Relaxed point defects in CaBiTaO5 (Pbca)

Each is one defect in a periodic cell, named by the atoms that it adds and removes. Nearby atoms may have rearranged, and its site needn't be the most stable one. Unless it was free, the lattice is the bulk crystal's, which may come from another functional.

Ta in place of one O atom (Bi16Ca16O79Ta17, charge +2, atomic moments summing to 0.8 μB), loosely relaxed in r2SCAN:
128
Lattice="-10.9639 0 0 -5.4819 0 10.4182 0 16.0822 0" pbc="T T T"
O -9.846 7.71 0.018
O -6.652 8.429 0.032
O -1.47 13.831 0.048
O -9.34 15.548 0.02
O -3.863 15.59 0.023
O -4.299 7.601 0.085
O -6.921 13.874 0.062
O -6.582 5.66 0.186
O -1.559 5.88 0.315
Bi -7.304 3.637 1.082
O -10.243 5.339 1.229
Ta -11.259 7.021 1.159
Ta -8.003 14.876 1.218
Ta -2.536 14.857 1.209
Ca -10.703 0.977 1.282
Ca -5.17 1.005 1.319
Ta -5.563 6.862 1.304
Ca -8.4 9.127 1.42
Ca -2.926 9.211 1.425
Bi -10.724 11.95 1.475
Bi -5.269 11.938 1.495
Bi -2.714 4.064 1.583
O -4.686 5.258 1.948
O -8.677 13.209 1.936
O -3.234 13.22 1.946
O -11.596 3.036 2.141
O -6.873 10.674 2.337
O -1.389 10.736 2.322
O -8.93 2.32 2.441
Ta -9.894 3.927 2.415
O -6.758 15.738 2.434
O -1.314 15.732 2.416
O -6.979 7.436 2.541
O -1.484 7.73 2.525
O -9.785 7.602 2.727
O -9.522 15.601 2.734
O -4.031 15.643 2.712
O -4.205 7.69 2.765
O -3.932 2.671 2.911
O -9.622 10.719 2.859
O -4.154 10.738 2.897
O -6.013 13.24 3.205
O -11.486 13.256 3.18
O -8.427 5.044 3.281
O -2.075 5.241 3.347
Bi -5.589 3.838 3.66
Bi -7.994 11.944 3.676
Bi -2.525 11.965 3.69
Ca -2.586 1.009 3.838
Ca -5.666 9.145 3.83
Ca -11.147 9.213 3.84
Ca -8.014 0.876 3.922
Ta -8.544 6.859 4.029
Ta -2.91 6.925 4.03
Ta -10.769 14.832 3.969
Ta -5.26 14.824 3.972
Bi -11.42 4.294 4.833
O -6.477 2.164 5.04
O -9.738 13.783 5.138
O -4.186 13.751 5.081
O -6.62 15.481 5.148
O -12.112 15.6 5.123
O -12.184 2.196 5.191
O -3.917 5.842 5.181
O -7.11 7.424 5.173
O -12.523 7.586 5.2
O -9.399 8.519 5.243
O -9.758 0.407 5.274
O -4.261 0.387 5.26
O -9.599 5.869 5.301
O -3.901 8.553 5.265
O -7.007 10.24 5.288
O -12.478 10.309 5.35
Ta -11.115 1.127 6.393
Ta -5.583 1.154 6.419
Ta -13.544 9.249 6.489
Ta -8.062 9.233 6.459
Ca -5.355 6.919 6.63
Ca -13.832 14.895 6.586
Ca -8.366 14.904 6.631
Bi -8.281 4.216 6.716
Ca -10.879 7.003 6.741
Bi -10.736 12.126 6.749
Bi -5.255 12.139 6.728
Bi -14.008 4.154 6.774
O -10.436 2.937 6.894
O -5.056 2.832 7.225
O -8.723 10.863 7.215
O -14.244 10.863 7.258
O -12.344 13.37 7.548
O -12.343 0.328 7.622
O -6.895 0.403 7.593
O -6.87 13.377 7.557
O -12.355 5.379 7.669
O -6.774 5.399 7.677
O -6.825 8.441 7.697
O -12.351 8.441 7.782
O -4.141 0.35 7.86
O -9.665 0.491 7.912
O -15.049 8.408 7.937
O -9.523 5.351 8.047
O -9.595 8.462 7.987
O -15.092 13.385 8.059
O -9.602 13.385 8.089
O -15.068 5.321 8.193
O -13.132 2.766 8.302
O -7.71 2.858 8.379
O -5.995 10.884 8.448
O -11.503 10.865 8.482
Bi -11.092 4.038 8.767
Bi -13.479 12.177 8.938
Bi -7.978 12.16 8.932
Bi -5.665 4.047 9.027
Ca -8.102 6.943 9.027
Ca -11.086 14.96 8.983
Ca -5.618 14.955 8.971
Ta -13.879 1.192 9.115
Ca -13.573 6.863 9.15
Ta -8.366 1.23 9.166
Ta -10.832 9.224 9.247
Ta -5.27 9.245 9.184
O -15.098 2.218 10.068
O -6.998 0.51 10.282
O -12.524 0.583 10.346
O -9.387 2.276 10.33
O -15.183 10.33 10.325
O -6.668 8.532 10.378
O -9.795 10.301 10.398

Ta in place of one O atom (Bi16Ca16O79Ta17, charge +4, atomic moments summing to 0.7 μB), loosely relaxed in r2SCAN:
128
Lattice="-10.9639 0 0 -5.4819 0 10.4182 0 16.0822 0" pbc="T T T"
O -3.79 2.274 0.01
O -4.36 7.544 0.026
O -9.257 15.582 0.003
O -3.806 15.605 0.032
O -6.681 5.669 0.086
O -6.891 13.824 0.125
O -1.455 13.832 0.095
O -1.557 5.878 0.289
Bi -7.741 3.549 0.553
Ta -5.67 6.836 1.215
Ta -11.272 7.031 1.155
Ca -10.688 0.976 1.299
Ca -5.151 1.009 1.32
O -10.32 5.328 1.32
Ta -2.526 14.845 1.259
Ta -7.953 14.853 1.267
Ca -8.425 9.149 1.404
Ca -2.961 9.214 1.417
Bi -5.279 11.941 1.522
Bi -10.743 11.962 1.496
Bi -2.655 4.018 1.559
O -4.865 5.168 1.911
O -8.692 13.236 1.991
O -3.256 13.245 1.995
O -11.614 2.994 2.196
O -6.886 10.681 2.34
O -1.402 10.743 2.318
O -8.851 2.407 2.409
O -1.309 15.761 2.449
Ta -9.921 3.941 2.503
O -7.032 7.448 2.471
O -1.556 7.719 2.539
O -6.744 15.768 2.466
O -9.826 7.608 2.693
O -4.247 7.623 2.696
O -9.508 15.648 2.746
O -4.027 15.691 2.741
O -9.632 10.724 2.87
O -4.161 10.72 2.927
O -3.92 2.81 3.031
O -8.376 5.02 3.203
O -11.49 13.288 3.189
O -6.034 13.276 3.209
O -2.083 5.228 3.322
Bi -7.998 11.927 3.699
Bi -2.533 11.934 3.72
Bi -5.345 4.184 3.804
Ca -5.683 9.095 3.794
Ca -11.142 9.207 3.825
Ca -7.987 0.944 3.941
Ca -2.574 1.052 3.877
Ta -2.912 6.913 3.94
Ta -8.546 6.835 3.981
Ta -5.261 14.848 3.98
Ta -10.764 14.86 3.968
Bi -11.471 4.326 4.886
O -4.11 5.622 4.932
O -7.077 7.286 5.088
O -9.729 13.829 5.141
O -4.201 13.769 5.09
O -6.517 2.255 5.171
O -9.629 5.844 5.217
O -12.565 7.46 5.198
O -3.922 8.361 5.233
O -9.361 8.494 5.221
O -6.599 15.549 5.17
O -12.06 15.65 5.185
O -4.249 0.432 5.297
O -9.728 0.5 5.29
O -12.218 2.233 5.293
O -12.577 10.222 5.264
O -6.994 10.191 5.273
Ta -11.08 1.156 6.426
Ta -5.61 1.17 6.421
Ta -13.595 9.192 6.465
Ta -8.079 9.255 6.469
Bi -8.237 4.188 6.624
Ca -5.346 6.889 6.586
Ca -13.835 14.891 6.57
Ca -8.357 14.927 6.633
Ca -10.839 7.029 6.701
Bi -5.271 12.145 6.712
Bi -10.742 12.163 6.739
O -10.412 2.987 6.902
Bi -13.899 4.036 6.995
O -14.255 10.838 7.214
O -8.727 10.902 7.181
O -4.979 2.791 7.318
O -6.918 0.417 7.627
O -6.717 5.351 7.627
O -12.344 13.4 7.57
O -6.872 13.389 7.567
O -12.414 0.427 7.678
O -12.252 5.358 7.702
O -6.834 8.405 7.652
O -12.356 8.45 7.725
O -15.107 0.289 7.914
O -9.428 5.43 7.934
O -15.072 8.405 7.902
O -9.706 0.522 7.95
O -9.59 8.502 7.967
O -15.096 13.365 8.051
O -9.601 13.395 8.074
O -15.02 5.293 8.26
O -7.752 2.884 8.36
O -11.501 10.875 8.449
O -6.035 10.859 8.413
O -13.021 2.842 8.672
Bi -10.87 4.146 8.804
Bi -13.489 12.146 8.909
Bi -7.983 12.166 8.924
Bi -5.716 4.052 9.008
Ca -8.091 6.972 9.012
Ca -11.063 14.933 9.021
Ca -5.628 14.927 8.981
Ta -13.813 0.984 9.137
Ca -13.574 6.923 9.102
Ta -8.326 1.219 9.182
Ta -10.842 9.242 9.227
Ta -5.298 9.242 9.167
O -14.893 2.208 10.166
O -6.924 0.55 10.265
O -15.212 10.318 10.298
O -12.421 0.463 10.354
O -15.362 7.674 10.405
O -12.168 8.451 10.414
O -6.692 8.543 10.381
O -9.815 10.291 10.394

Ta in place of one O atom (Bi16Ca16O79Ta17, charge +6, atomic moments summing to 0.8 μB), loosely relaxed in r2SCAN:
128
Lattice="-10.9639 0 0 -5.4819 0 10.4182 0 16.0822 0" pbc="T T T"
O -9.414 15.664 0.049
O -4.714 7.359 0.095
O -7.115 13.782 0.052
O -3.955 15.614 0.057
O -6.879 5.706 0.247
O -1.458 5.935 0.235
O -4.722 10.07 0.519
Ta -8.077 14.939 1.22
Ta -2.571 14.972 1.222
Ca -8.536 9.344 1.288
Ca -10.795 1.142 1.369
Ca -5.325 1.106 1.375
Ta -11.218 6.738 1.378
Bi -8.42 3.784 1.46
Bi -2.895 3.79 1.478
Ta -5.803 6.518 1.521
Bi -5.269 12.121 1.491
Ca -2.869 9.29 1.61
Bi -10.883 12.055 1.577
O -10.395 5.185 2.014
O -8.857 13.329 1.965
O -4.799 5.003 2.058
O -6.949 10.924 2.134
O -3.091 13.316 2.082
O -6.923 7.902 2.272
O -6.805 2.646 2.36
O -1.274 2.643 2.411
O -12.209 15.67 2.471
O -6.786 15.684 2.458
O -1.387 7.713 2.59
O -1.409 10.775 2.571
O -4.191 7.581 2.744
O -4.024 15.708 2.701
O -9.508 15.795 2.692
O -9.569 7.731 2.766
O -9.644 10.787 2.768
O -4.012 2.582 2.865
O -9.514 2.692 2.944
O -4.156 10.98 2.932
O -7.226 5.509 3.023
O -2.132 5.186 3.202
O -6.017 13.298 3.251
O -11.429 13.274 3.358
Ca -5.643 9.368 3.481
Bi -8.036 12.101 3.599
Ca -11.027 9.25 3.722
Ca -8.027 1.114 3.836
Ca -2.549 1.084 3.848
Bi -5.594 3.747 3.763
Bi -11.147 3.813 3.78
Ta -8.188 6.947 3.831
Bi -2.589 12.155 3.791
Ta -2.974 6.7 3.932
Ta -10.748 15.006 3.92
Ta -5.289 14.94 3.952
O -4.163 5.739 4.978
O -9.183 5.946 5.035
O -6.961 7.869 5.036
O -9.506 13.928 4.972
O -4.111 8.989 5.125
O -6.661 10.576 5.149
O -4.169 13.871 5.06
O -12.088 15.598 5.177
O -6.604 15.623 5.163
O -9.789 0.506 5.251
O -4.295 0.517 5.281
O -12.166 2.262 5.305
O -6.736 2.24 5.396
O -12.914 7.427 5.439
O -9.245 8.985 5.522
O -11.948 9.746 5.826
Bi -10.899 12.745 6.333
Ta -13.863 9.112 6.423
Ta -7.358 9.397 6.379
Ta -5.661 1.131 6.48
Ta -11.137 1.157 6.459
Ca -10.904 6.483 6.452
Ca -5.418 6.637 6.604
Bi -5.16 12.186 6.593
Ca -13.859 14.995 6.611
Ca -8.31 15.01 6.581
Bi -8.445 3.965 6.688
Bi -13.955 3.996 6.793
Ta -10.376 9.835 6.886
O -14.063 10.889 7.009
O -10.48 2.805 7.243
O -4.968 2.765 7.306
O -8.626 10.613 7.308
O -6.847 13.307 7.479
O -6.91 5.214 7.587
O -6.885 0.32 7.74
O -12.407 0.388 7.702
O -12.412 5.323 7.662
O -6.772 8.077 7.696
O -6.061 10.412 7.739
O -12.424 13.446 7.681
O -14.865 8.269 7.821
O -9.664 0.354 7.923
O -9.618 13.446 7.939
O -15.122 0.337 7.96
O -9.633 5.269 7.982
O -10.284 8.201 7.972
O -15.167 5.23 8.094
O -15.126 13.267 8.215
O -13.178 2.807 8.444
O -7.733 2.753 8.384
O -11.224 10.552 8.481
Bi -11.183 4.036 8.935
Bi -5.787 3.972 8.929
Bi -8.055 12.302 8.861
Ca -8.236 6.793 8.993
Bi -13.49 12.147 8.978
Ca -5.615 14.918 9.049
Ca -11.149 14.963 9.061
Ta -13.87 1.136 9.187
Ta -8.439 1.133 9.19
Ca -13.801 6.656 9.182
Ta -5.508 9.134 9.186
Ta -11 8.971 9.696
O -12.772 8.654 9.901
O -15.512 10.416 10.116
O -7.054 8.996 10.167
O -9.474 2.258 10.302
O -12.529 0.439 10.352
O -7.094 0.49 10.416
O -14.843 2.287 10.39
O -15.646 7.623 10.416
O -7.182 13.848 10.354

Ta in place of one O atom (Bi16Ca16O79Ta17, charge -2, atomic moments summing to 0.7 μB), loosely relaxed in r2SCAN:
128
Lattice="-10.9639 0 0 -5.4819 0 10.4182 0 16.0822 0" pbc="T T T"
O -6.999 0.401 0.018
O -1.445 0.398 0
O -3.799 2.179 0.067
O -9.316 15.461 0.072
O -3.807 15.54 0.092
O -6.857 13.772 0.235
O -1.41 13.787 0.216
O -1.447 5.84 0.256
O -6.994 5.954 0.384
Ta -11.175 6.932 1.15
Ta -5.7 6.906 1.291
Ca -8.281 9.344 1.324
Ca -2.882 9.259 1.345
Ta -7.94 14.911 1.286
Ta -2.467 14.909 1.306
Bi -8.349 3.951 1.387
Ca -10.803 1.22 1.491
Ca -5.308 1.181 1.457
Bi -10.7 12.052 1.499
Bi -5.211 12.068 1.508
Bi -2.922 3.956 1.649
O -10.357 5.317 1.767
O -4.979 5.372 2.144
O -8.701 13.32 2.084
O -3.236 13.329 2.081
O -6.802 2.73 2.31
O -1.359 10.817 2.286
O -6.825 10.851 2.325
O -1.373 2.678 2.415
O -9.616 7.891 2.431
O -1.425 7.737 2.472
O -6.873 7.863 2.511
O -12.231 15.759 2.567
O -6.753 15.76 2.566
O -4.138 7.846 2.67
O -9.499 15.771 2.736
O -9.482 2.78 2.845
O -4.002 15.798 2.78
O -9.571 10.83 2.878
O -4.081 10.811 2.863
O -4.123 2.773 3.021
O -7.814 5.339 3.124
O -11.438 13.304 3.19
O -5.933 13.308 3.19
O -2.242 5.298 3.323
Bi -11.008 4.185 3.624
Ca -11.101 9.224 3.736
Bi -7.975 12.032 3.737
Bi -2.464 12 3.734
Ca -8.061 1.203 3.84
Bi -5.791 3.966 3.797
Ta -8.468 6.996 3.764
Ca -5.594 9.298 3.794
Ca -2.535 1.2 3.919
Ta -2.92 7.002 3.893
Ta -10.691 14.922 3.986
Ta -5.21 14.915 4.009
O -9.967 6.218 4.477
O -4.111 6.054 5.014
O -12.591 7.652 5.145
O -9.643 13.778 5.073
O -4.133 13.793 5.08
O -7.251 7.518 5.202
O -3.903 8.712 5.198
O -9.438 8.758 5.171
O -6.56 15.488 5.229
O -12.052 15.585 5.201
O -9.691 0.351 5.284
O -6.554 2.153 5.266
O -12.417 10.342 5.294
O -6.962 10.292 5.332
O -4.228 0.432 5.352
O -12.22 2.157 5.692
O -10.888 4.483 5.927
Bi -3.602 4.113 6.099
Ta -13.499 9.234 6.409
Ta -8.066 9.189 6.395
Ta -5.615 1.108 6.513
Ca -10.902 6.793 6.473
Ta -11.035 0.896 6.593
Ca -5.469 6.913 6.616
Ca -13.817 14.884 6.637
Ca -8.317 14.886 6.619
Bi -10.711 12.085 6.716
Bi -5.236 12.109 6.722
Bi -8.916 3.756 6.873
Ta -11.964 3.562 7.237
O -14.182 10.898 7.192
O -8.743 10.807 7.263
O -5.011 2.68 7.405
O -12.281 8.354 7.628
O -12.312 13.321 7.573
O -6.85 13.337 7.575
O -6.904 0.296 7.728
O -6.858 5.428 7.729
O -6.808 8.433 7.701
O -12.328 0.137 7.801
O -15.056 5.34 7.8
O -9.561 8.255 7.84
O -15.006 8.448 7.831
O -15.114 0.229 7.987
O -9.628 0.405 8.009
O -11.932 5.395 8.089
O -15.068 13.322 8.097
O -9.58 13.333 8.093
O -13.287 2.598 8.347
O -11.487 10.799 8.338
O -5.978 10.859 8.389
O -7.495 2.742 8.667
Bi -5.696 4.215 8.918
Ca -13.546 6.816 8.943
Bi -13.447 12.068 8.892
Bi -7.977 12.063 8.918
Ca -8.063 6.916 9.044
Ta -10.768 9.148 9.117
Ta -5.294 9.172 9.123
Ca -11.037 14.862 9.136
Ca -5.597 14.865 9.073
Ta -13.886 1.04 9.247
Ta -8.258 1.14 9.276
Bi -10.407 4.283 9.432
O -15.434 7.45 10.175
O -9.678 10.271 10.186
O -12.181 8.645 10.27
O -6.682 8.582 10.343
O -15.213 10.255 10.265
O -14.863 2.128 10.403
O -9.893 7.573 10.415

Ta in place of one Ca atom (Bi16Ca15O80Ta17, charge +3), relaxed in r2SCAN:
128
Lattice="-10.9639 0 0 -5.4819 0 10.4182 0 16.0822 0" pbc="T T T"
O -9.704 2.088 0.01
O -3.866 2.221 0.004
O -1.215 5.755 0.044
O -7.086 13.875 0.041
O -6.762 5.734 0.119
O -9.781 7.542 0.064
O -4.308 7.506 0.067
O -1.437 13.89 0.137
O -3.671 15.6 0.065
O -9.592 15.689 0.262
Ta -11.128 6.819 1.196
Ta -5.647 6.814 1.225
Ta -8.078 14.903 1.23
Ta -2.545 14.778 1.337
Ca -5.32 1.103 1.413
Ta -10.782 1.161 1.396
Bi -2.994 3.888 1.44
Bi -8.368 3.965 1.419
Ca -8.37 9.143 1.398
Ca -2.89 9.113 1.406
Bi -10.738 11.948 1.517
Bi -5.266 11.894 1.512
O -4.917 5.131 1.911
O -10.386 5.16 1.922
O -3.3 13.179 2.002
O -1.159 2.536 2.132
O -8.818 13.413 2.136
O -6.817 2.691 2.326
O -6.907 10.726 2.349
O -1.391 10.727 2.33
O -1.265 15.914 2.312
O -6.887 7.606 2.464
O -1.413 7.579 2.457
O -6.882 15.715 2.467
O -9.644 2.479 2.561
O -9.634 7.64 2.728
O -9.776 16.004 2.691
O -4.141 7.559 2.755
O -4.074 15.649 2.768
O -4.037 2.673 2.862
O -4.15 10.684 2.895
O -9.632 10.774 2.928
O -11.626 13.399 3.124
O -7.748 5.137 3.166
O -6.008 13.248 3.217
O -2.122 5.076 3.251
Bi -11.156 3.91 3.614
Bi -5.684 3.913 3.685
Bi -2.526 11.878 3.743
Ca -8.066 1.145 3.823
Ca -2.625 1.102 3.827
Ca -11.108 9.126 3.808
Ca -5.633 9.096 3.825
Bi -7.982 11.941 3.763
Ta -8.414 6.816 3.962
Ta -2.861 6.771 3.972
Ta -5.322 14.841 4.014
Ta -10.829 14.906 3.981
O -9.498 5.732 5.077
O -3.899 5.7 5.149
O -12.504 7.504 5.114
O -7.055 7.482 5.118
O -9.757 13.868 5.091
O -12.196 15.55 5.084
O -6.673 15.594 5.141
O -12.148 2.24 5.187
O -12.519 10.249 5.235
O -4.281 13.822 5.19
O -9.784 0.508 5.322
O -4.296 0.497 5.314
O -6.686 2.26 5.266
O -3.902 8.441 5.275
O -9.394 8.47 5.275
O -7.031 10.252 5.251
Ta -5.662 1.194 6.436
Ta -11.133 1.263 6.437
Ta -13.553 9.211 6.438
Ta -8.067 9.217 6.443
Ca -10.812 6.913 6.597
Ca -5.324 6.908 6.587
Ca -13.845 14.936 6.629
Ca -8.38 14.974 6.628
Bi -13.954 4.143 6.721
Bi -8.464 4.143 6.685
Bi -10.74 12.15 6.732
Bi -5.258 12.141 6.73
O -4.949 2.783 7.227
O -10.513 2.883 7.191
O -14.211 10.868 7.183
O -8.728 10.871 7.211
O -6.837 5.332 7.507
O -12.322 5.347 7.568
O -12.342 13.39 7.572
O -6.875 13.384 7.555
O -6.88 0.371 7.722
O -12.391 0.468 7.678
O -12.305 8.411 7.656
O -6.819 8.409 7.653
O -15.085 0.313 7.992
O -9.594 0.459 8.028
O -15.046 8.438 7.954
O -9.559 8.422 7.954
O -15.076 5.36 8.066
O -9.57 5.358 8.073
O -15.091 13.354 8.106
O -9.618 13.396 8.075
O -7.75 2.859 8.404
O -11.462 10.857 8.415
O -6.016 10.86 8.442
O -13.317 2.904 8.63
Bi -5.73 4.133 8.903
Bi -11.183 4.164 8.926
Bi -13.472 12.122 8.903
Bi -7.996 12.144 8.896
Ca -13.562 6.925 9.019
Ca -8.067 6.919 9.009
Ca -5.602 14.925 9.015
Ca -11.082 14.979 9.02
Ta -13.904 1.206 9.174
Ta -8.28 1.222 9.208
Ta -10.797 9.219 9.188
Ta -5.32 9.231 9.199
O -12.137 8.478 10.344
O -6.661 8.487 10.349
O -12.601 0.49 10.352
O -6.675 0.872 10.363
O -15.263 10.286 10.392
O -9.765 10.253 10.382

Ta in place of one Ca atom (Bi16Ca15O80Ta17, charge +2, atomic moments summing to 0.8 μB), loosely relaxed in r2SCAN:
128
Lattice="-10.9639 0 0 -5.4819 0 10.4182 0 16.0822 0" pbc="T T T"
O -1.209 5.764 0.048
O -7.068 13.855 0.043
O -9.648 2.103 0.065
O -6.709 5.76 0.084
O -9.78 7.547 0.068
O -4.297 7.533 0.07
O -1.485 13.892 0.1
O -3.733 15.616 0.066
O -9.55 15.635 0.198
Ta -11.118 6.817 1.208
Ta -5.631 6.821 1.225
Ta -8.075 14.898 1.225
Ta -2.575 14.791 1.315
Ta -10.824 1.129 1.446
Ca -5.321 1.088 1.4
Bi -8.399 3.927 1.427
Bi -2.977 3.872 1.434
Ca -8.366 9.148 1.4
Ca -2.884 9.127 1.408
Bi -5.265 11.905 1.512
Bi -10.73 11.956 1.517
O -4.907 5.146 1.926
O -10.391 5.165 1.944
O -3.297 13.175 1.996
O -8.792 13.365 2.105
O -1.185 2.557 2.163
O -6.809 2.678 2.317
O -6.901 10.727 2.349
O -1.388 10.731 2.332
O -1.273 15.855 2.319
O -6.873 7.619 2.457
O -1.4 7.598 2.454
O -6.857 15.701 2.467
O -9.634 2.529 2.63
O -9.622 7.643 2.733
O -9.72 15.904 2.677
O -4.032 2.659 2.848
O -4.129 7.577 2.758
O -4.064 15.643 2.761
O -4.144 10.694 2.893
O -9.63 10.769 2.919
O -11.595 13.363 3.131
O -7.731 5.142 3.179
O -2.132 5.091 3.227
O -6.002 13.239 3.228
Bi -11.151 3.891 3.647
Bi -5.683 3.902 3.668
Bi -2.516 11.894 3.737
Ca -8.079 1.125 3.804
Ca -2.603 1.092 3.82
Ca -11.107 9.131 3.809
Ca -5.627 9.109 3.824
Bi -7.983 11.949 3.751
Ta -8.402 6.807 3.963
Ta -2.858 6.763 3.964
Ta -5.326 14.849 4.009
Ta -10.817 14.898 3.98
O -3.901 5.711 5.148
O -9.489 5.752 5.093
O -12.511 7.505 5.112
O -7.051 7.484 5.12
O -9.747 13.85 5.095
O -12.209 15.53 5.071
O -6.681 15.584 5.137
O -12.167 2.227 5.223
O -12.517 10.255 5.237
O -4.289 13.827 5.193
O -9.803 0.487 5.3
O -4.312 0.499 5.294
O -6.714 2.254 5.266
O -9.398 8.488 5.283
O -3.915 8.469 5.291
O -7.026 10.256 5.251
Ta -5.672 1.196 6.431
Ta -13.555 9.223 6.44
Ta -8.065 9.227 6.442
Ta -11.127 1.242 6.453
Ca -10.812 6.918 6.601
Ca -5.318 6.912 6.592
Ca -13.849 14.953 6.627
Ca -8.39 14.972 6.621
Bi -13.949 4.124 6.736
Bi -8.456 4.14 6.701
Bi -10.742 12.158 6.732
Bi -5.255 12.151 6.725
O -4.969 2.799 7.21
O -10.494 2.874 7.188
O -14.214 10.876 7.185
O -8.732 10.877 7.204
O -6.832 5.343 7.521
O -6.879 13.384 7.548
O -12.319 5.343 7.562
O -12.35 13.391 7.565
O -12.384 0.446 7.678
O -6.892 0.373 7.7
O -12.301 8.417 7.655
O -6.814 8.416 7.651
O -15.098 0.343 7.981
O -9.602 0.433 8.006
O -15.039 8.439 7.962
O -9.556 8.427 7.958
O -15.07 5.359 8.071
O -9.57 5.36 8.086
O -15.098 13.364 8.104
O -9.621 13.393 8.081
O -7.74 2.866 8.411
O -11.466 10.866 8.419
O -6.011 10.868 8.443
O -13.32 2.887 8.626
Bi -5.729 4.127 8.904
Bi -11.184 4.152 8.927
Bi -13.474 12.14 8.908
Bi -7.994 12.151 8.899
Ca -13.553 6.926 9.019
Ca -8.059 6.931 9.012
Ca -5.617 14.948 9.014
Ca -11.094 14.982 9.023
Ta -13.936 1.202 9.222
Ta -8.302 1.226 9.211
Ta -10.794 9.231 9.189
Ta -5.317 9.238 9.199
O -12.139 8.5 10.338
O -6.663 8.5 10.342
O -12.592 0.471 10.36
O -6.764 0.852 10.36
O -9.411 2.25 10.377
O -15.256 10.288 10.39
O -9.763 10.268 10.383

Ta in place of one Bi atom (Bi15Ca16O80Ta17, charge +2), loosely relaxed in r2SCAN:
128
Lattice="-10.9639 0 0 -5.4819 0 10.4182 0 16.0822 0" pbc="T T T"
O -1.131 5.839 0.013
O -4.303 10.29 0
O -3.855 15.496 0.028
O -9.418 15.644 0.022
O -6.743 5.818 0.075
O -4.35 7.555 0.081
O -9.824 7.784 0.131
O -1.365 13.728 0.126
O -7.024 13.752 0.074
O -10.161 10.591 0.272
Ta -11.103 6.862 1.245
Ta -2.488 14.832 1.179
Ta -8.115 14.865 1.154
Ta -5.661 6.81 1.25
Ca -10.804 1.104 1.379
Ca -5.341 1.065 1.384
Ca -8.361 9.165 1.416
Ca -2.9 9.165 1.422
Bi -8.447 3.891 1.501
Bi -2.989 3.874 1.482
Bi -5.225 11.954 1.482
O -9.097 13.112 1.562
Ta -10.563 11.81 1.781
O -10.415 5.245 2.004
O -4.963 5.199 1.998
O -3.264 13.242 1.952
O -1.294 10.904 2.182
O -6.824 2.66 2.318
O -1.341 2.683 2.298
O -1.375 7.678 2.437
O -6.88 10.735 2.357
O -6.837 15.587 2.41
O -6.868 7.685 2.47
O -1.297 15.649 2.464
O -9.499 15.584 2.695
O -4.081 15.688 2.722
O -9.587 7.684 2.785
O -4.121 7.664 2.778
O -9.571 2.67 2.875
O -4.084 2.668 2.864
O -4.087 10.757 2.898
O -9.63 10.769 3.006
O -11.343 13.191 3.042
O -7.675 5.213 3.233
O -2.231 5.196 3.197
O -5.997 13.181 3.275
Bi -11.201 3.888 3.695
Bi -5.714 3.868 3.715
Bi -2.501 12.023 3.672
Ca -8.063 1.066 3.778
Ca -2.592 1.082 3.788
Ca -5.602 9.139 3.832
Ca -11.13 9.07 3.869
Bi -7.8 11.929 3.851
Ta -8.362 6.826 3.995
Ta -2.925 6.786 3.994
Ta -10.774 14.856 3.96
Ta -5.285 14.873 3.971
O -12.536 7.527 5.113
O -12.569 10.279 5.144
O -9.771 13.753 5.113
O -4.19 13.803 5.087
O -12.155 15.493 5.1
O -6.663 15.546 5.097
O -9.808 0.414 5.223
O -12.147 2.2 5.218
O -6.698 2.211 5.229
O -9.422 5.818 5.176
O -3.99 5.786 5.176
O -7.069 7.614 5.179
O -7.059 10.345 5.214
O -4.313 0.449 5.267
O -9.448 8.579 5.34
O -3.971 8.529 5.37
Ta -11.111 1.193 6.426
Ta -5.642 1.206 6.427
Ta -13.554 9.288 6.42
Ta -8.09 9.253 6.468
Ca -10.831 6.925 6.629
Ca -13.84 14.972 6.598
Ca -8.376 14.955 6.58
Bi -13.95 4.142 6.737
Bi -8.461 4.131 6.718
Ca -5.336 6.961 6.655
Bi -10.738 12.169 6.744
Bi -5.206 12.202 6.707
O -14.196 10.936 7.148
O -10.467 2.831 7.188
O -4.979 2.852 7.168
O -8.704 10.912 7.189
O -6.844 5.363 7.547
O -6.862 13.411 7.536
O -6.879 0.381 7.643
O -12.326 5.37 7.57
O -12.312 8.464 7.64
O -12.347 13.402 7.589
O -12.354 0.395 7.65
O -6.788 8.513 7.713
O -15.1 0.418 7.939
O -9.615 0.383 7.93
O -9.535 8.467 7.969
O -9.58 5.347 8.09
O -15.063 5.374 8.11
O -15.073 8.548 8.068
O -15.068 13.428 8.062
O -9.6 13.396 8.07
O -13.187 2.837 8.434
O -7.719 2.822 8.434
O -5.944 10.95 8.428
O -11.471 10.901 8.468
Bi -11.212 4.13 8.912
Bi -5.73 4.138 8.916
Bi -13.477 12.191 8.935
Bi -7.953 12.198 8.92
Ca -8.096 6.926 9.038
Ca -13.581 6.983 9.032
Ca -11.102 14.954 9.021
Ca -5.618 14.961 9
Ta -13.87 1.198 9.182
Ta -8.369 1.172 9.174
Ta -10.812 9.259 9.21
Ta -5.422 9.303 9.238
O -12.546 0.39 10.336
O -7.016 0.428 10.326
O -12.208 8.593 10.313
O -6.78 8.565 10.307
O -9.412 2.179 10.382
O -14.886 2.255 10.376
